Relaxed point defects in Zr4NbC5 (I4/mmm)

Each is one defect in a periodic cell, named by the atoms that it adds and removes. Nearby atoms may have rearranged, and its site needn't be the most stable one. Unless it was free, the lattice is the bulk crystal's, which may come from another functional.

One interstitial H atom (C40HNb8Zr32), relaxed in r2SCAN with the lattice free:
81
Lattice="-6.6076 -6.6001 0.0061 -3.3044 9.9006 -0.0099 -1.6518 -18.1394 -11.636" pbc="T T T"
Zr -6.606 -19.781 -9.35
C -8.259 -18.13 -9.394
C -4.956 -18.131 -9.4
Zr -6.605 -16.482 -9.353
Zr -3.308 -16.474 -9.365
C -8.257 -14.83 -9.402
C -4.956 -14.829 -9.399
C -1.652 -14.827 -9.405
Zr -9.904 -13.174 -9.369
Zr -6.604 -13.182 -9.355
Zr -3.303 -13.181 -9.355
C -8.258 -11.529 -9.402
C -4.956 -11.529 -9.401
Zr -6.61 -9.885 -9.367
Zr -3.299 -9.885 -9.367
C -4.955 -8.222 -9.41
Zr -4.954 -8.2 -7.094
C -6.605 -16.484 -6.999
Zr -8.256 -14.834 -7.005
Zr -4.956 -14.831 -7.001
C -6.605 -13.182 -6.999
C -3.303 -13.182 -7
Zr -8.259 -11.534 -7.008
Zr -4.955 -11.525 -7
Zr -1.648 -11.534 -7.007
C -9.912 -9.883 -7.005
C -6.607 -9.878 -7.002
C -3.301 -9.878 -7
Zr -8.26 -8.235 -7.009
C -6.606 -6.581 -7.016
C -3.301 -6.581 -7.014
Zr -4.956 -4.926 -7.014
H -4.957 -9.109 -5.298
Zr -6.621 -6.579 -4.653
Zr -3.289 -6.581 -4.654
C -8.26 -4.936 -4.653
C -4.958 -4.944 -4.655
Zr -9.909 -3.291 -4.653
Zr -6.609 -3.29 -4.651
Zr -3.293 0.012 -4.654
C -4.95 1.662 -4.654
Zr -6.671 -9.922 -4.618
C -8.264 -8.241 -4.647
C -4.955 -8.204 -4.617
C -1.657 -4.938 -4.647
Zr -3.312 -3.29 -4.65
C -8.258 -1.634 -4.647
C -4.948 -1.638 -4.646
Zr -6.543 -0.02 -4.63
C -6.604 -6.595 -2.255
Zr -8.259 -4.939 -2.292
Zr -4.956 -4.945 -2.294
C -6.606 -3.292 -2.25
Zr -8.259 -1.644 -2.296
Zr -4.949 -1.646 -2.288
Zr -1.656 -1.64 -2.288
C -9.916 0.005 -2.253
C -6.602 0.007 -2.251
C -3.299 0.009 -2.251
Zr -8.26 1.653 -2.277
Zr -4.95 1.661 -2.295
C -6.609 3.303 -2.264
C -3.303 3.308 -2.254
Zr -4.963 4.954 -2.295
C -3.305 -3.294 -2.249
Nb -6.607 -6.586 -0.002
C -4.956 -4.944 -0.005
Nb -6.606 -3.288 -0.005
Nb -3.304 -3.296 -0.003
C -8.259 -1.64 -0.004
C -4.955 -1.641 -0.004
C -1.649 -1.641 -0.004
Nb -6.607 0.007 -0.004
Nb -3.305 0.007 -0.006
C -8.258 1.652 -0.004
C -4.957 1.658 -0.007
C -1.649 1.656 -0.011
Nb -6.598 3.313 -0.006
Nb -3.304 3.31 -0.012
C -4.956 4.958 -0.01
Nb -3.308 6.598 -0.009
